Relaxed point defects in Ba2MgWO6 (Fm-3m)

Each is one defect in a periodic cell, named by the atoms that it adds and removes. Nearby atoms may have rearranged, and its site needn't be the most stable one. Unless it was free, the lattice is the bulk crystal's, which may come from another functional.

One Ba vacancy (Ba11Mg6O36W6, charge -2), loosely relaxed in r2SCAN:
59
Lattice="8.112 4.056 -4.056 4.056 -8.112 -4.056 -4.056 -4.056 -8.112" pbc="T T T"
Ba 6.092 -6.087 -14.2
O 2.132 -8.073 -12.214
O 6.004 -8.104 -12.183
O 4.064 -6.169 -12.18
Mg 4.069 -4.052 -12.188
O 6.174 -4.04 -12.162
O 4.047 -1.943 -12.183
W 0.032 -12.138 -12.144
W 4.031 -8.144 -12.144
O 8.082 -5.979 -12.133
O 4.026 -0.044 -10.251
O 4.097 -8.079 -10.245
Ba 6.081 -6.071 -10.17
O -0.003 -4.057 -10.242
O 8.102 -4.05 -10.232
Ba 2.024 -2.003 -10.162
Ba 6.113 -2.003 -10.166
Ba 2.029 -6.125 -10.139
O 4.052 -4.051 -10.051
O -0.034 -8.066 -10.044
O -2.127 -4.092 -8.159
O 0.04 -1.93 -8.153
Mg 4.085 0.039 -8.158
W 0.032 -8.141 -8.15
O 1.928 -8.071 -8.083
Mg 4.026 -8.145 -8.136
O -0.006 -6.164 -8.113
O 8.108 -6.181 -8.123
O 4.052 -5.99 -8.118
W 4.053 -4.053 -8.114
O 5.988 -4.061 -8.115
O 10.231 -4.067 -8.134
Mg -0.033 -4.038 -8.086
O 2.121 -4.047 -8.118
Mg 8.124 -4.045 -8.121
O 4.062 -2.12 -8.124
O 8.117 -1.941 -8.109
O 6.188 -0.035 -8.082
O 4.059 -4.064 -6.18
O 8.118 -0.009 -6.181
Ba 2.005 -6.094 -6.074
Ba 6.087 -6.093 -6.052
Ba 2.001 -2.032 -6.089
Ba 6.112 -2.026 -6.095
Ba 6.111 2.048 -6.114
O 4.051 -8.117 -6.009
O 0.04 -4.084 -5.993
O 8.119 -4.05 -6.005
O 4.062 0.004 -6
O 4.025 -6.187 -4.105
W -0.03 -4.024 -4.098
O 4.057 -1.938 -4.059
O 2.119 -0.002 -4.072
W 4.052 -0.005 -4.067
O 5.987 -0.007 -4.06
O 1.943 -4.069 -4.05
Mg 4.073 -4.094 -4.028
O 0.04 -2.128 -4.035
Ba 2.009 -2.043 -2.024

One Mg vacancy (Ba12Mg5O36W6, charge -2), loosely relaxed in r2SCAN:
59
Lattice="8.112 4.056 -4.056 4.056 -8.112 -4.056 -4.056 -4.056 -8.112" pbc="T T T"
W 8.127 -8.093 -16.187
Ba 6.078 -6.093 -14.194
O 2.096 -8.123 -12.212
W 4.034 -8.128 -12.208
O 5.98 -8.121 -12.196
O 4.04 -6.182 -12.207
O 8.049 -6.001 -12.155
Mg 4.052 -4.055 -12.17
O 6.102 -4.059 -12.165
W 8.046 -4.057 -12.166
O 4.065 -1.928 -12.132
O 4.036 -8.128 -10.352
O 0.054 -4.064 -10.228
O 8.049 -4.069 -10.223
O 4.066 0.012 -10.18
Ba 2.066 -10.085 -10.081
O -0.061 -8.102 -10.055
Ba 2.08 -6.144 -10.079
Ba 6.008 -6.142 -10.082
Ba 2.025 -2.016 -10.142
Ba 6.079 -2.028 -10.132
O 4.04 -4.015 -10.042
O -0.022 -1.954 -8.153
O 1.792 -8.118 -8.107
O -0.061 -6.169 -8.122
O 8.168 -6.165 -8.128
O 4.036 -5.873 -8.097
Mg -0.004 -4.056 -8.115
Mg 8.108 -4.064 -8.122
O -2.103 -4.043 -8.072
O 2.095 -4.011 -8.102
W 4.033 -4.017 -8.096
O 5.979 -4.027 -8.104
O 10.237 -4.044 -8.085
O 4.041 -2.066 -8.102
O 8.121 -1.988 -8.125
Mg 4.053 0.01 -8.104
O 6.181 -0.026 -8.123
W 8.127 -0.037 -8.131
O 4.036 -4.016 -6.158
O 8.121 -0.037 -6.185
Ba 2.066 -6.142 -6.141
Ba 6.04 -6.138 -6.145
Ba 6.083 -2.025 -6.095
Ba 6.154 2.089 -6.145
O 0.013 -4.095 -6.013
O 8.095 -4.066 -6.047
Ba 1.984 -1.969 -6.032
O 4.113 0.015 -6.004
O 4.068 -8.093 -5.875
O 1.954 -4.1 -4.07
Mg 4.052 -4.053 -4.055
O 0.014 -2.237 -4.074
O 2.257 0.007 -4.066
W 4.115 0.004 -4.06
O 6.059 0.006 -4.062
O 4.07 -6.155 -4.017
O 4.11 -1.941 -4.05
Ba 1.969 -1.965 -2.092

One W vacancy (Ba12Mg6O36W5, charge -6), loosely relaxed in r2SCAN:
59
Lattice="8.112 4.056 -4.056 4.056 -8.112 -4.056 -4.056 -4.056 -8.112" pbc="T T T"
Ba 6.295 -6.257 -14.395
W 4.056 -8.126 -12.183
O 4.076 -6.168 -12.151
Mg 4.098 -4.153 -12.212
O 6.192 -4.115 -12.185
O 4.053 -2.247 -12.178
O 5.98 -8.065 -12.084
O 2.133 -8.026 -12.121
O 8.141 -5.971 -12.087
Ba 2.249 -1.802 -10.366
Ba 5.912 -1.811 -10.358
Ba 1.817 -10.334 -10.316
O 0.076 -4.08 -10.267
O 4.039 -8.095 -10.225
Ba 6.089 -6.065 -10.155
O 8.03 -4.037 -10.239
Ba 2.025 -6.099 -10.123
O -0.029 -8.029 -10.028
O 4.068 -4.098 -10.04
O 4.053 0.008 -9.924
Mg 4.015 -8.155 -8.209
O 1.921 -8.129 -8.173
O 4.044 -5.983 -8.156
W 0.001 -8.105 -8.106
O 0.084 -6.182 -8.093
O 8.037 -6.21 -8.137
Mg 0.118 -4.074 -8.096
W 4.057 -4.056 -8.113
O 5.974 -4.073 -8.098
O 9.903 -4.065 -8.104
O -1.79 -4.05 -8.122
O 2.139 -4.04 -8.129
Mg 7.995 -4.039 -8.131
O 4.069 -2.13 -8.072
O 0.075 -1.903 -8.09
O 8.028 -1.931 -8.134
O 6.192 0.018 -8.053
Mg 4.098 0.043 -8.018
O 4.061 -8.121 -6.303
O 4.045 -4.013 -6.187
O 8.141 -0.083 -6.199
Ba 2.024 -2.048 -6.072
Ba 6.089 -2.015 -6.104
O 0.081 -4.075 -5.988
O 8.037 -4.032 -5.96
O 4.075 -0.019 -6.002
Ba 2.203 -6.301 -5.865
Ba 5.861 -6.307 -5.858
Ba 6.294 2.224 -5.912
W 0.001 -4.065 -4.065
O -0.029 -2.142 -4.139
O 4.038 -1.945 -4.076
O 5.98 -0.086 -4.105
O 2.133 -0.047 -4.142
O 4.061 -5.867 -4.048
O 1.921 -3.996 -4.041
Mg 4.015 -3.961 -4.014
W 4.057 0.012 -4.044
Ba 1.819 -1.857 -1.835

One W vacancy (Ba12Mg6O36W5, charge -5, atomic moments summing to 0.8 μB), loosely relaxed in r2SCAN:
59
Lattice="8.112 4.056 -4.056 4.056 -8.112 -4.056 -4.056 -4.056 -8.112" pbc="T T T"
Ba 6.286 -6.25 -14.383
W 4.056 -8.126 -12.183
O 4.071 -6.173 -12.151
Mg 4.096 -4.151 -12.197
O 6.191 -4.109 -12.179
O 4.051 -2.225 -12.168
O 5.982 -8.08 -12.091
O 2.131 -8.033 -12.137
O 8.133 -5.983 -12.114
Ba 1.828 -10.324 -10.306
O 0.062 -4.075 -10.26
Ba 2.212 -1.834 -10.335
Ba 5.941 -1.847 -10.325
O 4.043 -8.094 -10.229
Ba 6.097 -6.063 -10.16
O 8.051 -4.051 -10.243
Ba 2.016 -6.102 -10.121
O -0.021 -8.055 -10.041
O 4.063 -4.096 -10.04
O 4.052 -0.002 -9.945
O 1.92 -8.122 -8.165
Mg 4.016 -8.139 -8.207
O 4.05 -5.983 -8.152
W 0 -8.113 -8.115
O 0.061 -6.185 -8.108
O 8.051 -6.203 -8.132
O -1.811 -4.052 -8.118
Mg 0.115 -4.071 -8.097
W 4.056 -4.056 -8.113
O 5.976 -4.071 -8.1
O 9.924 -4.061 -8.11
O 2.136 -4.042 -8.128
Mg 7.997 -4.041 -8.13
O 4.064 -2.129 -8.074
O 0.062 -1.91 -8.094
O 8.051 -1.928 -8.119
O 6.192 0.009 -8.061
Mg 4.097 0.027 -8.019
O 4.06 -8.11 -6.28
O 4.051 -4.017 -6.187
O 8.135 -0.059 -6.186
Ba 2.016 -2.05 -6.068
Ba 6.097 -2.01 -6.105
O 0.061 -4.062 -5.984
O 8.051 -4.037 -5.967
O 4.07 -0.018 -5.997
Ba 2.169 -6.263 -5.904
Ba 5.904 -6.277 -5.891
Ba 6.287 2.209 -5.921
O 4.061 -5.889 -4.059
W 0.001 -4.056 -4.056
O -0.02 -2.129 -4.112
O 4.041 -1.94 -4.075
O 5.982 -0.079 -4.089
O 2.131 -0.032 -4.134
O 1.921 -4.004 -4.048
Mg 4.016 -3.962 -4.031
W 4.057 0.013 -4.044
Ba 1.825 -1.864 -1.842

One interstitial O atom (Ba12Mg6O37W6, charge -2), loosely relaxed in r2SCAN:
61
Lattice="8.112 4.056 -4.056 4.056 -8.112 -4.056 -4.056 -4.056 -8.112" pbc="T T T"
Ba 6.075 -6.132 -14.23
W 4.04 -8.163 -12.192
O 5.962 -8.14 -12.244
O 4.055 -6.213 -12.182
O 8.106 -6.051 -12.185
Mg 4.075 -4.082 -12.152
O 6.176 -4.103 -12.225
W 8.113 -4.109 -12.175
O 4.061 -1.969 -12.165
O 2.115 -8.149 -12.128
O 4.08 -8.175 -10.255
Ba 6.073 -6.214 -10.285
Ba 6.111 -1.983 -10.278
O -0.003 -4.106 -10.212
O 8.054 -4.111 -10.242
O 4.067 -0.022 -10.235
Ba 2.036 -10.171 -10.136
O 0.012 -8.152 -10.052
Ba 2.078 -6.062 -10.079
O 4.169 -4.085 -10.056
Ba 2.063 -2.117 -10.096
O 1.915 -8.218 -8.096
Mg 4.061 -8.106 -8.119
O 0.015 -6.228 -8.128
O 8.231 -6.24 -8.105
O 3.758 -6.078 -8.106
O 5.916 -5.178 -8.121
O -2.124 -4.088 -8.109
Mg 0.084 -4.087 -8.112
O 2.145 -4.087 -8.112
W 4.305 -4.089 -8.116
Mg 7.744 -4.102 -8.116
O 10.25 -4.088 -8.111
O 5.942 -3.011 -8.108
O 3.78 -2.116 -8.116
O -0.002 -1.976 -8.12
O 8.248 -1.89 -8.103
Mg 4.072 -0.1 -8.128
O 6.203 0.009 -8.115
W 8.126 -0.017 -8.111
O 4.168 -4.099 -6.173
O 8.129 0.002 -6.167
Ba 2.051 -6.058 -6.134
Ba 2.084 -2.118 -6.13
Ba 6.082 2.01 -6.063
O 4.058 -8.156 -5.986
O 8.03 -4.088 -6.006
O 0.011 -4.048 -5.997
Ba 6.076 -1.967 -5.95
O 4.08 -0.02 -5.986
Ba 6.074 -6.203 -5.942
Mg 4.075 -4.06 -4.055
O 1.975 -4.014 -4.058
O 0.014 -2.117 -4.051
W 8.076 4.025 -4.054
O 4.045 -6.199 -4.048
O 4.078 -1.958 -4.041
O 2.144 -0.037 -4.048
W 4.053 0.001 -4.036
O 6.024 -0.039 -4.006
Ba 2.031 -2.057 -2.052

One interstitial O atom (Ba12Mg6O37W6, charge -1, atomic moments summing to 0.9 μB), loosely relaxed in r2SCAN:
61
Lattice="8.112 4.056 -4.056 4.056 -8.112 -4.056 -4.056 -4.056 -8.112" pbc="T T T"
Ba 6.084 -6.119 -14.216
W 4.045 -8.162 -12.186
O 5.969 -8.141 -12.227
O 4.056 -6.213 -12.179
O 8.112 -6.045 -12.183
Mg 4.07 -4.08 -12.154
O 6.179 -4.095 -12.215
W 8.119 -4.101 -12.178
O 4.051 -1.968 -12.168
O 2.116 -8.152 -12.135
O 4.076 -8.169 -10.25
Ba 6.083 -6.204 -10.3
Ba 6.109 -1.988 -10.287
O -0.002 -4.093 -10.211
O 8.073 -4.101 -10.241
O 4.054 -0.027 -10.239
Ba 2.035 -10.177 -10.13
O 0.01 -8.148 -10.053
Ba 2.061 -6.084 -10.106
Ba 2.053 -2.095 -10.111
O 4.146 -4.08 -10.047
O 1.92 -8.203 -8.103
Mg 4.058 -8.118 -8.12
O 0.017 -6.219 -8.129
O 8.214 -6.224 -8.109
O 3.806 -6.074 -8.114
O 5.898 -5.067 -8.124
O -2.136 -4.089 -8.108
Mg 0.066 -4.089 -8.112
O 2.159 -4.085 -8.114
W 4.187 -4.089 -8.112
Mg 7.998 -4.084 -8.115
O 10.223 -4.088 -8.113
O 5.932 -3.14 -8.105
O 3.83 -2.112 -8.112
O 0 -1.978 -8.113
O 8.232 -1.922 -8.106
Mg 4.068 -0.085 -8.128
O 6.197 -0.034 -8.12
W 8.123 -0.031 -8.116
O 4.142 -4.098 -6.176
O 8.124 -0.013 -6.172
Ba 2.047 -6.076 -6.119
Ba 2.07 -2.093 -6.104
Ba 6.091 1.996 -6.079
O 4.047 -8.151 -5.985
O 0.014 -4.066 -6.001
O 8.053 -4.089 -6.004
O 4.074 -0.016 -5.983
Ba 6.082 -6.195 -5.933
Ba 6.075 -1.97 -5.932
Mg 4.065 -4.065 -4.054
O 1.964 -4.031 -4.058
O 0.005 -2.136 -4.055
W 8.074 4.022 -4.056
O 4.039 -6.206 -4.05
O 4.064 -1.952 -4.039
O 2.134 -0.004 -4.048
W 4.05 0.005 -4.035
O 6.014 -0.034 -4.009
Ba 2.029 -2.052 -2.055

One interstitial Ba atom (Ba13Mg6O36W6, charge +2), loosely relaxed in r2SCAN:
61
Lattice="8.112 4.056 -4.056 4.056 -8.112 -4.056 -4.056 -4.056 -8.112" pbc="T T T"
Ba 6.097 -6.057 -14.499
O 8.308 -5.941 -12.369
O 5.948 -8.29 -12.348
O 3.917 -6.212 -12.349
O 6.242 -3.883 -12.336
W 3.973 -8.2 -12.225
Mg 4.012 -3.999 -12.244
O 2.086 -8.171 -12.112
O 4.011 -1.979 -12.119
W 4.04 -0.081 -12.129
Ba 6.136 -6.095 -11.446
O 4.186 -7.979 -10.272
O 8.018 -4.172 -10.287
O 4.055 -0.04 -10.224
Ba 2.026 -10.175 -10.129
O 0.09 -7.997 -10.069
Ba 2.174 -6.069 -10.102
O 0.084 -4.142 -10.145
Ba 2.029 -2.055 -10.119
Ba 6.1 -2.098 -10.11
O 4.162 -4.151 -9.91
Ba 6.048 -6.071 -8.792
W 0.128 -7.985 -8.183
Mg 4.134 -0.058 -8.171
O 1.999 -8.054 -8.078
O -2.136 -4.119 -8.073
Mg 0.006 -4.07 -8.051
O 10.212 -4.061 -8.093
O 2.075 -3.946 -8.058
O 4.006 -2.055 -8.071
O 8.122 -1.931 -8.104
O 6.16 -0.03 -8.1
W 8.078 0.029 -8.113
Mg 4 -8.199 -7.98
O 0.106 -6.124 -8.047
Mg 8.153 -4.004 -8.046
W 3.94 -3.924 -7.958
O -0.072 -1.978 -8.046
O 8.265 -6.223 -7.894
O 5.94 -3.877 -7.871
O 3.882 -5.925 -7.822
O 8.088 0.023 -6.19
O 3.974 -3.951 -6.071
Ba 6.077 -1.987 -6.075
Ba 6.012 2.016 -6.06
Ba 2.01 -6.057 -6.016
O -0.017 -4.051 -5.968
O 8.032 -4.132 -5.993
Ba 1.995 -1.935 -6.006
O 4.031 -8.164 -5.931
O 3.947 0.114 -5.885
Ba 6.019 -6.157 -5.744
O -0.058 -2.108 -4.065
O 4.047 -6.202 -4.025
O 1.918 -4.017 -4.032
Mg 4.05 -4.013 -4.023
O 4.143 -1.962 -4.034
O 6.042 -0.045 -4.027
W 4.161 -0.096 -3.928
O 2.161 -0.158 -3.814
Ba 2.009 -2.038 -2.012

One interstitial Mg atom (Ba12Mg7O36W6, charge +2), loosely relaxed in r2SCAN:
61
Lattice="8.112 4.056 -4.056 4.056 -8.112 -4.056 -4.056 -4.056 -8.112" pbc="T T T"
Ba 6.091 -6.062 -14.267
W 4.054 -8.112 -12.17
O 5.994 -8.128 -12.206
O 4.044 -6.166 -12.222
O 8.14 -5.968 -12.236
Mg 4.042 -4.023 -12.211
O 6.192 -4.015 -12.239
O 4.021 -1.963 -12.151
O 2.114 -8.093 -12.132
W 4.004 -0.067 -12.116
Ba 6.118 -6.038 -10.64
O 4.09 -8.072 -10.251
O 8.109 -4.059 -10.285
O -0.007 -4.045 -10.248
O 4.024 -0.056 -10.209
Ba 2.019 -10.159 -10.072
O 0.03 -8.053 -10.073
Ba 2.083 -6.085 -10.14
Ba 1.971 -2.024 -10.144
Ba 6.116 -2.048 -10.145
O 4.062 -4.065 -10.036
W 0.048 -8.043 -8.166
O 1.961 -8.084 -8.13
Mg 4.039 -8.136 -8.099
O 0.032 -6.146 -8.131
Mg 6.085 -6.082 -8.114
O 8.022 -6.147 -8.137
O 4.147 -6.02 -8.092
Mg 0.01 -4.087 -8.073
O 2.138 -4.089 -8.11
O 6.021 -4.144 -8.122
O 10.204 -4.08 -8.097
W 4.013 -4.014 -8.109
Mg 8.126 -4.03 -8.134
O 4.091 -2.14 -8.113
O 0.01 -1.944 -8.061
O 8.116 -1.94 -8.108
Mg 4.091 -0.02 -8.139
O 6.177 -0.009 -8.126
O -2.139 -4.094 -8.042
O 4.068 -4.061 -6.183
O 8.093 0.004 -6.186
Ba 2.045 -6.086 -6.062
Ba 2.003 -2.008 -6.057
Ba 6.107 -2.046 -6.116
Ba 6.067 2.032 -6.111
O 0.017 -4.057 -5.985
O 8.076 -4.093 -5.974
O 4.041 0.006 -5.99
O 4.058 -8.105 -5.939
Ba 6.046 -6.126 -5.586
W -0.001 -4.054 -4.058
O -0.005 -2.112 -4.065
O 4.02 -1.914 -4.059
W 4.097 -0.041 -4.063
O 5.973 0.034 -4.061
O 2.09 0.091 -4.051
O 4.026 -6.197 -3.989
O 1.933 -4.044 -4.046
Mg 4.018 -4.034 -4.032
Ba 1.993 -2.006 -2.027

One interstitial W atom (Ba12Mg6O36W7, charge +6), loosely relaxed in r2SCAN:
61
Lattice="8.112 4.056 -4.056 4.056 -8.112 -4.056 -4.056 -4.056 -8.112" pbc="T T T"
Ba 5.986 -6.145 -14.242
W 7.933 -4.217 -12.288
Mg 4.031 -4.136 -12.271
O 3.985 -1.946 -12.264
O 8.014 -6.064 -12.236
O 6.065 -4.097 -12.206
W 4.107 -8.066 -12.099
O 6.015 -8.141 -12.143
O 4.122 -6.158 -12.145
W 4.051 -0.154 -12.081
O 2.205 -8.007 -12.026
O 7.921 -4.166 -10.282
O 4.072 0.017 -10.261
O 0.117 -4.032 -10.215
Ba 6.021 -2.095 -10.218
Ba 2.118 -10.06 -10.121
O -0.153 -8.155 -10.092
O 4.113 -8.038 -10.147
Ba 6.1 -6.141 -10.114
Ba 2.023 -6.041 -10.068
Ba 1.95 -2 -10.103
O 4.004 -4.084 -10.022
O 1.801 -8.162 -8.155
O -0.197 -6.217 -8.22
O -2.2 -4.092 -8.217
W 4.069 -3.93 -8.228
O 8.002 -1.929 -8.166
W 7.863 -0.023 -8.159
Mg 4.071 -8.085 -8.098
O 8.209 -6.143 -8.113
O 5.927 -4.13 -8.116
Mg 8.063 -4.072 -8.084
Mg -0.028 -4.001 -8.134
O 10.282 -3.921 -8.138
Mg 3.97 0.009 -8.051
O 6.075 0.04 -8.09
O 4.101 -2.111 -8.04
O 0.005 -1.908 -8.047
O 2.189 -4.024 -7.948
O 3.914 -5.842 -7.53
Ba 1.259 -6.329 -6.383
O 8.234 -0.031 -6.305
Ba 6.501 -6.126 -6.118
Ba 5.974 2.065 -6.098
O -0.086 -4.056 -5.996
Ba 1.996 -1.982 -6.045
Ba 6.166 -2.003 -6.008
O 4.064 0.015 -5.972
O 3.909 -7.542 -5.876
O 4.445 -4.008 -5.928
O 8.122 -4.032 -5.949
W 3.615 -5.556 -5.543
O 2.341 -4.611 -4.607
W 4.109 0.027 -4.068
O 6.031 -0.008 -4.093
O 4.44 -5.966 -4.008
O 0.082 -2.189 -4.048
O 4.028 -1.886 -4.018
O 2.152 0.074 -3.976
Mg 4.348 -3.742 -3.793
Ba 2.043 -1.995 -2.075

One interstitial W atom (Ba12Mg6O36W7, charge +5, atomic moments summing to 1 μB), loosely relaxed in r2SCAN:
61
Lattice="8.112 4.056 -4.056 4.056 -8.112 -4.056 -4.056 -4.056 -8.112" pbc="T T T"
Ba 6.017 -6.119 -14.264
W 7.954 -4.184 -12.273
Mg 4.033 -4.12 -12.251
O 4 -1.947 -12.272
O 8.021 -6.051 -12.249
O 6.072 -4.093 -12.207
W 4.099 -8.063 -12.099
O 6.003 -8.133 -12.134
O 2.178 -8.04 -12.072
O 4.099 -6.16 -12.15
W 4.06 -0.133 -12.062
O 7.926 -4.186 -10.28
O 4.089 -8.039 -10.155
O 0.11 -4.031 -10.219
Ba 6.011 -2.105 -10.225
O 4.071 -0.038 -10.233
Ba 2.09 -10.044 -10.131
O -0.125 -8.148 -10.09
Ba 6.09 -6.126 -10.115
Ba 2.017 -6.046 -10.055
Ba 1.969 -2.007 -10.11
O 4.012 -4.098 -10.026
O -0.181 -6.222 -8.238
O -2.172 -4.132 -8.186
O 5.948 -4.11 -8.153
W 4.072 -3.918 -8.209
O 1.811 -8.14 -8.128
Mg 4.054 -8.056 -8.074
O 8.198 -6.146 -8.112
Mg 8.057 -4.079 -8.079
Mg -0.027 -4.016 -8.137
O 10.276 -3.969 -8.121
O 4.093 -2.089 -8.095
O 7.977 -1.898 -8.125
Mg 3.96 0.023 -8.06
W 7.83 0.01 -8.127
O 6.05 0.073 -8.058
O 2.181 -4.025 -7.993
O 0.014 -1.913 -8.044
O 3.949 -5.877 -7.595
Ba 1.223 -6.262 -6.277
O 8.232 -0.011 -6.286
Ba 6.534 -6.115 -6.099
O 4.362 -3.918 -6.081
Ba 5.979 2.103 -6.075
O -0.099 -4.025 -5.962
O 8.133 -4.029 -5.954
Ba 2.005 -2.016 -6.04
Ba 6.149 -2.015 -6.003
O 4.054 0.012 -5.977
O 3.941 -7.612 -5.908
W 3.734 -5.605 -5.597
O 2.478 -4.613 -4.611
W 4.103 0.021 -4.076
O 6.025 -0.003 -4.097
O 0.071 -2.168 -4.031
O 4.034 -1.886 -4.011
O 2.153 0.072 -3.984
O 4.356 -6.131 -3.931
Mg 4.297 -3.762 -3.822
Ba 2.036 -1.987 -2.059

O in place of one Ba atom (Ba11Mg6O37W6, charge -2), loosely relaxed in r2SCAN:
60
Lattice="8.112 4.056 -4.056 4.056 -8.112 -4.056 -4.056 -4.056 -8.112" pbc="T T T"
O 8.437 -7.016 -14.613
Ba 6.024 -6.053 -14.172
O 2.138 -8.06 -12.198
O 6 -8.097 -12.151
O 4.071 -6.162 -12.166
Mg 4.071 -4.026 -12.169
O 4.04 -1.916 -12.201
W 4.031 -8.143 -12.12
O 8.082 -5.989 -12.06
O 6.192 -4.042 -12.135
O 4.099 -8.069 -10.224
O 0.011 -4.041 -10.227
O 8.156 -4.04 -10.207
Ba 2.026 -2.015 -10.152
Ba 6.157 -2.047 -10.166
Ba 2.04 -6.124 -10.132
Ba 6.078 -6.05 -10.148
O 4.053 -4.037 -10.052
O -0.024 -8.112 -10.036
O 4.137 -0.266 -10.045
O -2.102 -4.139 -8.189
W 0.053 -8.165 -8.148
O 1.946 -8.084 -8.081
Mg 4.031 -8.14 -8.141
O 0.008 -6.182 -8.13
O 8.148 -6.174 -8.129
O 4.055 -5.973 -8.098
O 6.001 -4.054 -8.116
Mg -0.031 -4.037 -8.082
O 2.119 -4.041 -8.113
W 4.057 -4.03 -8.108
Mg 8.143 -4.031 -8.108
O 4.061 -2.105 -8.131
O 0.043 -1.925 -8.134
O 8.115 -1.932 -8.093
O 10.306 -4.006 -8.004
Mg 4.083 0.021 -8.02
O 6.195 -0.021 -8.021
O 4.066 -3.961 -6.204
O 8.141 0.003 -6.163
Ba 1.986 -6.07 -6.103
Ba 6.129 -6.058 -6.089
Ba 1.994 -2.034 -6.073
Ba 6.122 -2.025 -6.074
Ba 6.124 2.043 -6.092
O 4.051 -8.162 -6.021
O 0.026 -4.081 -5.984
O 8.127 -4.043 -5.989
O 4.058 -0.017 -5.974
O 4.054 -6.111 -4.534
W 4.127 -8.029 -4.12
Mg 4.082 -4.122 -4.051
W -0.035 -4.012 -4.089
O 2.132 0.015 -4.054
O 1.941 -4.067 -4.046
O 0.053 -2.12 -4.034
O 4.059 -1.935 -4.027
W 4.066 -0.009 -4.042
O 5.997 -0.013 -4.049
Ba 2.025 -2.062 -2.015

O in place of one Ba atom (Ba11Mg6O37W6, charge -4), loosely relaxed in r2SCAN:
60
Lattice="8.112 4.056 -4.056 4.056 -8.112 -4.056 -4.056 -4.056 -8.112" pbc="T T T"
Ba 5.995 -6.039 -14.144
O 2.137 -8.071 -12.171
O 6.001 -8.081 -12.174
Mg 4.07 -3.994 -12.153
O 4.048 -1.954 -12.25
W 4.03 -8.153 -12.117
O 4.05 -6.166 -12.136
O 8.076 -5.96 -12.056
O 6.179 -4.05 -12.115
W 0.097 -11.948 -11.939
O 0.275 -10.645 -10.639
O 4.113 -8.078 -10.219
Ba 6.1 -6.064 -10.155
O -0.002 -4.084 -10.247
O 8.159 -4.046 -10.195
Ba 2.016 -2.043 -10.182
Ba 6.14 -2.048 -10.176
O 4.061 -0.667 -10.161
Ba 2.029 -6.12 -10.123
O -0.049 -8.006 -10.006
O 4.054 -4.049 -10.035
Mg 4.129 0.078 -8.281
W 0.041 -8.149 -8.14
O 1.937 -8.071 -8.107
Mg 4.038 -8.136 -8.079
O -0.001 -6.159 -8.088
O 8.16 -6.185 -8.136
O 4.059 -5.992 -8.111
O -2.077 -4.081 -8.137
O 2.121 -4.055 -8.112
O 6.01 -4.082 -8.111
Mg -0.031 -4.046 -8.066
W 4.064 -4.037 -8.085
Mg 8.155 -4.028 -8.101
O 0.062 -1.931 -8.123
O 8.092 -1.936 -8.086
O 6.201 -0.007 -8.067
O 10.282 -3.947 -7.995
O 4.076 -2.14 -8.036
O 4.068 -3.995 -6.186
O 8.111 -0.006 -6.169
Ba 2.004 -6.125 -6.089
Ba 6.114 -6.139 -6.094
Ba 2.024 -2.042 -6.076
Ba 6.105 -2.024 -6.09
O 4.07 -8.207 -6.033
O 0.067 -4.083 -5.982
O 8.098 -4.039 -5.978
O 4.074 -0.012 -5.998
Ba 6.205 2.116 -6.034
O 4.06 -6.122 -4.719
W -0.025 -4.015 -4.089
O 0.069 -2.127 -4.062
O 4.066 -1.945 -4.067
O 2.141 0.009 -4.097
W 4.073 -0.028 -4.081
O 6.004 -0.04 -4.053
Mg 4.092 -4.236 -3.983
O 1.946 -4.088 -4.019
Ba 1.943 -1.985 -1.95

O in place of one Ba atom (Ba11Mg6O37W6, charge -1, atomic moments summing to 0.9 μB), loosely relaxed in r2SCAN:
60
Lattice="8.112 4.056 -4.056 4.056 -8.112 -4.056 -4.056 -4.056 -8.112" pbc="T T T"
O 8.612 -7.052 -14.628
Ba 6.034 -6.046 -14.167
O 2.139 -8.067 -12.205
O 6.004 -8.101 -12.157
O 4.069 -6.166 -12.17
Mg 4.071 -4.06 -12.176
O 4.055 -1.91 -12.203
W 4.034 -8.142 -12.126
O 8.078 -5.989 -12.074
O 6.19 -4.037 -12.135
O 4.102 -8.073 -10.233
O 0.017 -4.044 -10.221
O 8.152 -4.04 -10.203
Ba 2.041 -6.129 -10.135
Ba 6.075 -6.055 -10.149
Ba 6.166 -2.059 -10.146
Ba 2.003 -2.028 -10.131
O -0.023 -8.105 -10.036
O 4.051 -4.021 -10.049
O 4.086 -0.158 -10.013
Mg 4.023 -8.148 -8.183
O -2.101 -4.145 -8.236
W 0.051 -8.16 -8.145
O 1.942 -8.078 -8.071
O 0.002 -6.179 -8.119
O 8.141 -6.166 -8.111
O 4.056 -5.973 -8.105
O 5.995 -4.05 -8.116
Mg -0.026 -4.034 -8.087
O 2.121 -4.042 -8.11
W 4.055 -4.04 -8.115
Mg 8.141 -4.03 -8.102
O 4.058 -2.1 -8.117
O 0.038 -1.927 -8.146
O 8.126 -1.932 -8.098
O 10.341 -4.022 -8.004
Mg 4.058 0.018 -7.969
O 6.185 -0.03 -8.028
O 4.068 -4.013 -6.189
O 8.137 0.001 -6.161
Ba 1.954 -6.047 -6.118
Ba 6.149 -6.034 -6.099
Ba 1.987 -2.035 -6.076
Ba 6.121 -2.025 -6.076
Ba 6.083 2.013 -6.126
O 4.045 -8.122 -6.049
O 0.009 -4.075 -5.984
O 8.133 -4.042 -5.995
O 4.052 -0.001 -5.96
O 4.008 -6.11 -4.388
O 1.937 -4.057 -4.051
W -0.039 -4.012 -4.087
Mg 4.08 -4.072 -4.049
O 0.04 -2.118 -4.015
O 4.066 -1.93 -4.029
O 2.128 0.013 -4.038
W 4.061 -0.001 -4.032
O 5.996 0.003 -4.045
Ba 2.057 -2.093 -2.049
W 0.081 -0.001 -0.157
